Relaxed surfaces of K2AlCl4I (Pbcm)

Miller indices refer to the conventional cell with roughly a = 8.1 Å, b = 9.2 Å, c = 14.1 Å. A slab's termination, or an adsorbate's site, needn't be the most stable one. Unless it was free, the lattice is the bulk crystal's, which may come from another functional.

A (010) slab (8 Al, 32 Cl, 8 I and 16 K atoms), relaxed in r2SCAN+rVV10:
64
Lattice="7.9255 0 0 0 13.6627 0 0 0 34.0473" pbc="T T F"
Cl 5.775 7.121 8.057
K 6.426 10.247 8.102
Cl 5.775 13.373 8.057
I 4.196 3.416 9.341
Cl 0.312 1.733 9.679
Cl 0.312 5.099 9.679
Al 6.977 0.03 9.81
K 3.089 0.211 9.82
K 3.089 6.62 9.82
Al 6.977 6.801 9.81
Cl 0.35 8.521 9.955
Cl 0.35 11.974 9.955
I 3.846 10.247 10.128
Cl 5.753 0.17 11.575
Cl 5.753 6.661 11.575
K 6.446 3.416 11.876
K 1.469 10.247 12.589
Cl 2.108 7.026 12.878
Cl 2.108 13.468 12.878
I 3.811 3.416 14.143
Al 0.876 0.002 14.628
K 4.778 0.02 14.628
Cl 7.541 1.729 14.554
Cl 7.541 5.103 14.554
Al 0.876 6.83 14.628
K 4.778 6.811 14.628
Cl 7.534 8.554 14.702
Cl 7.534 11.94 14.702
I 3.831 10.247 15.075
Cl 2.105 0.182 16.383
Cl 2.105 6.649 16.383
K 1.509 3.416 16.695
K 6.416 10.247 17.353
Cl 5.821 7.014 17.665
Cl 5.821 13.48 17.665
I 4.094 3.416 18.972
Cl 0.392 1.723 19.345
Cl 0.392 5.109 19.345
Al 7.049 6.833 19.42
K 3.147 6.851 19.419
K 3.147 13.643 19.419
Al 7.049 13.661 19.42
Cl 0.384 8.56 19.493
Cl 0.384 11.934 19.493
I 4.115 10.247 19.905
Cl 5.818 0.194 21.169
Cl 5.818 6.637 21.169
K 6.457 3.416 21.458
K 1.479 10.247 22.171
Cl 2.172 7.001 22.472
Cl 2.172 13.493 22.472
I 4.08 3.416 23.92
Cl 7.576 1.689 24.092
Cl 7.576 5.142 24.092
Al 0.949 6.862 24.237
K 4.837 7.043 24.227
K 4.837 13.451 24.227
Al 0.949 13.632 24.237
Cl 7.614 8.564 24.369
Cl 7.614 11.93 24.369
I 3.729 10.247 24.706
K 1.5 3.416 25.945
Cl 2.15 0.29 25.99
Cl 2.15 6.541 25.99
